Relaxed surfaces of LiNi2P2 (I4/mmm)

Miller indices refer to the conventional cell with roughly a = 3.6 Å, c = 9.4 Å. A slab's termination, or an adsorbate's site, needn't be the most stable one. Unless it was free, the lattice is the bulk crystal's, which may come from another functional.

A (103) slab (6 Li, 12 Ni and 12 P atoms), relaxed in r2SCAN:
30
Lattice="3.7335 0 0 -1.8668 7.2291 0 0 0 27.045" pbc="T T F"
P 0.001 6.474 7.316
Ni 1.867 1.424 7.403
Li 1.867 4.426 7.693
P 0 2.317 7.828
Ni 0.001 0.01 8.214
Ni 0 5.808 9.436
P 0.001 3.562 9.62
Li 1.867 1.487 10.037
P 1.867 6.529 10.344
Ni 1.867 4.312 10.56
Ni 0.001 2.9 11.753
P 0 0.704 11.995
Li 0 5.768 12.349
P 1.867 3.66 12.685
Ni 1.867 1.449 12.941
Ni 1.867 7.221 14.104
P 1.866 5.011 14.36
Li 0 2.903 14.696
P 1.866 0.738 15.05
Ni -0.001 5.771 15.292
Ni 1.866 4.359 16.485
P 1.866 2.141 16.701
Li 1.866 7.184 17.008
P -0.001 5.109 17.425
Ni 0 2.862 17.609
Ni 1.866 1.431 18.831
P 0 6.353 19.217
Li 1.866 4.245 19.352
Ni -0.001 0.018 19.642
P -0.001 2.196 19.729

A (001) slab (8 Li, 16 Ni and 16 P atoms), relaxed in r2SCAN:
40
Lattice="5.28 0 0 0 5.28 0 0 0 32.3455" pbc="T T F"
Li 0 0 7.39
P 2.64 0 8.118
P 0 2.64 8.118
Ni 1.32 1.32 9.342
Ni 3.96 1.32 9.342
Ni 1.32 3.96 9.342
Ni 3.96 3.96 9.342
P 0 0 10.515
P 2.64 2.64 10.505
Li 2.64 0 11.623
Li 0 2.64 11.623
P 0 0 12.699
P 2.64 2.64 12.691
Ni 1.321 1.321 13.894
Ni 3.959 1.321 13.894
Ni 1.321 3.959 13.894
Ni 3.959 3.959 13.894
P 2.64 0 15.091
P 0 2.64 15.091
Li 0 0 16.174
Li 2.64 2.64 16.172
P 2.64 0 17.254
P 0 2.64 17.254
Ni 1.319 1.319 18.451
Ni 3.961 1.319 18.451
Ni 1.319 3.961 18.451
Ni 3.961 3.961 18.451
P 2.64 2.64 19.647
P 0 0 19.655
Li 2.64 0 20.722
Li 0 2.64 20.722
P 0 0 21.841
P 2.64 2.64 21.831
Ni 1.32 1.32 23.003
Ni 3.96 1.32 23.003
Ni 1.32 3.96 23.003
Ni 3.96 3.96 23.003
P 2.64 0 24.227
P 0 2.64 24.227
Li 2.64 2.64 24.956

A (102) slab (16 Li, 32 Ni and 32 P atoms), relaxed in r2SCAN:
80
Lattice="7.467 0 0 0 11.8045 0 0 0 25.6266" pbc="T T F"
Li 1.867 4.508 7.302
Ni 5.6 1.707 7.419
Ni 1.867 1.769 7.468
P 3.76 2.715 7.685
P 7.441 2.715 7.685
P 1.867 11.4 7.737
P 5.6 11.354 7.737
Ni 3.736 0.515 8.482
Ni 7.464 0.515 8.482
Li 3.738 9.49 8.529
Li 7.462 9.49 8.529
Ni 0.004 6.503 8.831
Ni 3.73 6.503 8.831
P 3.76 4.324 9.136
P 7.44 4.324 9.136
P 1.867 7.467 9.13
P 5.6 7.466 9.133
Ni 1.867 5.26 9.862
Ni 5.6 5.292 9.897
Li 1.867 2.406 9.985
Li 5.6 2.401 9.957
Ni 1.867 11.259 9.959
Ni 5.6 11.254 9.963
P 1.867 9.093 10.581
P 5.6 9.09 10.586
P -0.001 0.322 10.724
P 3.734 0.322 10.724
Ni 3.736 4.153 11.354
Ni 7.465 4.153 11.354
Li 3.736 7.11 11.403
Li 7.465 7.11 11.403
Ni 0 9.983 11.364
Ni 3.733 9.983 11.364
P 3.734 2.037 12.046
P 7.466 2.037 12.046
P 1.867 5.075 12.117
P 5.6 5.077 12.135
Li 5.6 -0.001 12.814
Ni 1.867 2.962 12.807
Ni 5.6 2.962 12.812
Ni 1.867 8.839 12.815
Ni 5.6 8.839 12.819
Li 1.867 11.802 12.813
P 1.867 6.723 13.492
P 5.6 6.726 13.509
P 0.001 9.764 13.58
P 3.733 9.764 13.58
Li 0.002 4.691 14.224
Li 3.731 4.691 14.224
Ni 0 1.818 14.263
Ni 3.734 1.818 14.263
Ni 0.002 7.647 14.272
Ni 3.731 7.647 14.272
P 0.001 11.479 14.903
P 3.733 11.479 14.903
P 1.867 2.711 15.041
P 5.6 2.708 15.045
Li 5.6 9.394 15.642
Ni 1.867 0.546 15.664
Ni 5.6 0.541 15.667
Ni 1.867 6.509 15.729
Li 1.867 9.4 15.67
Ni 5.6 6.541 15.765
P 1.867 4.335 16.493
P 5.6 4.334 16.497
P 0.027 7.477 16.491
P 3.707 7.477 16.491
Ni 3.737 5.297 16.796
Ni 7.463 5.297 16.796
Li 0.005 2.311 17.098
Li 3.729 2.311 17.098
Ni 0.003 11.286 17.144
Ni 3.731 11.286 17.144
P 1.867 0.447 17.889
P 5.6 0.401 17.89
P 0.026 9.086 17.942
P 3.707 9.086 17.942
Ni 5.6 10.031 18.159
Ni 1.867 10.094 18.208
Li 5.6 7.293 18.325

A (105) slab (14 Li, 28 Ni and 28 P atoms), relaxed in r2SCAN:
70
Lattice="7.467 0 0 -1.8668 10.3931 0 0 0 25.5552" pbc="T T F"
P 1.862 2.196 7.293
P 5.603 2.198 7.295
Li 0 0.169 7.361
Ni 1.872 4.311 7.811
Ni 5.592 4.313 7.806
Ni -0.001 2.772 8.301
Ni 3.732 2.76 8.302
P -0.001 5.065 8.425
P 3.732 5.062 8.455
Li 5.598 7.146 8.745
Li 1.868 7.16 8.698
P -0.013 9.162 8.742
P 3.746 9.159 8.741
Ni 1.876 0.981 9.122
Ni 5.59 0.978 9.12
Ni 1.866 9.679 9.882
Ni 5.601 9.692 9.919
P -0.001 1.505 10.139
P 3.734 1.501 10.15
Li 1.872 3.724 10.382
Li 5.594 3.725 10.381
P -0.001 5.846 10.461
P 3.734 5.853 10.475
Ni 0.003 8.067 10.731
Ni 3.73 8.072 10.736
Ni 1.864 6.364 11.544
Ni 5.603 6.356 11.55
P 1.866 8.572 11.803
P 5.601 8.562 11.807
Li 1.869 0.317 11.96
Li 5.598 0.317 11.96
P -0.001 2.494 12.09
P 3.735 2.488 12.092
Ni 0.001 4.694 12.38
Ni 3.732 4.692 12.387
Ni 1.868 3.017 13.168
Ni 5.6 3.015 13.175
P 1.865 5.221 13.464
P 5.602 5.215 13.466
Li 0.002 7.391 13.596
Li 3.732 7.391 13.596
P 5.6 9.539 13.748
P 1.867 9.529 13.752
Ni 3.737 1.344 14.011
Ni -0.003 1.353 14.006
Ni 0.004 10.03 14.82
Ni 3.73 10.035 14.824
P 1.866 1.855 15.081
P 5.602 1.862 15.094
Li 0.006 3.983 15.175
Li 3.728 3.985 15.173
P 1.866 6.208 15.405
P 5.602 6.203 15.416
Ni 5.6 8.41 15.636
Ni 1.867 8.423 15.673
Ni 0.01 6.73 16.435
Ni 3.724 6.728 16.433
Li 0.003 0.563 16.811
P -0.013 8.943 16.814
P 3.747 8.94 16.813
Li 3.732 0.549 16.858
P 1.868 2.647 17.1
P 5.601 2.644 17.131
Ni 1.868 4.949 17.253
Ni 5.602 4.936 17.254
Ni 0.008 3.396 17.749
Ni 3.728 3.398 17.744
Li 5.6 7.539 18.194
P -0.002 5.511 18.26
P 3.739 5.512 18.262
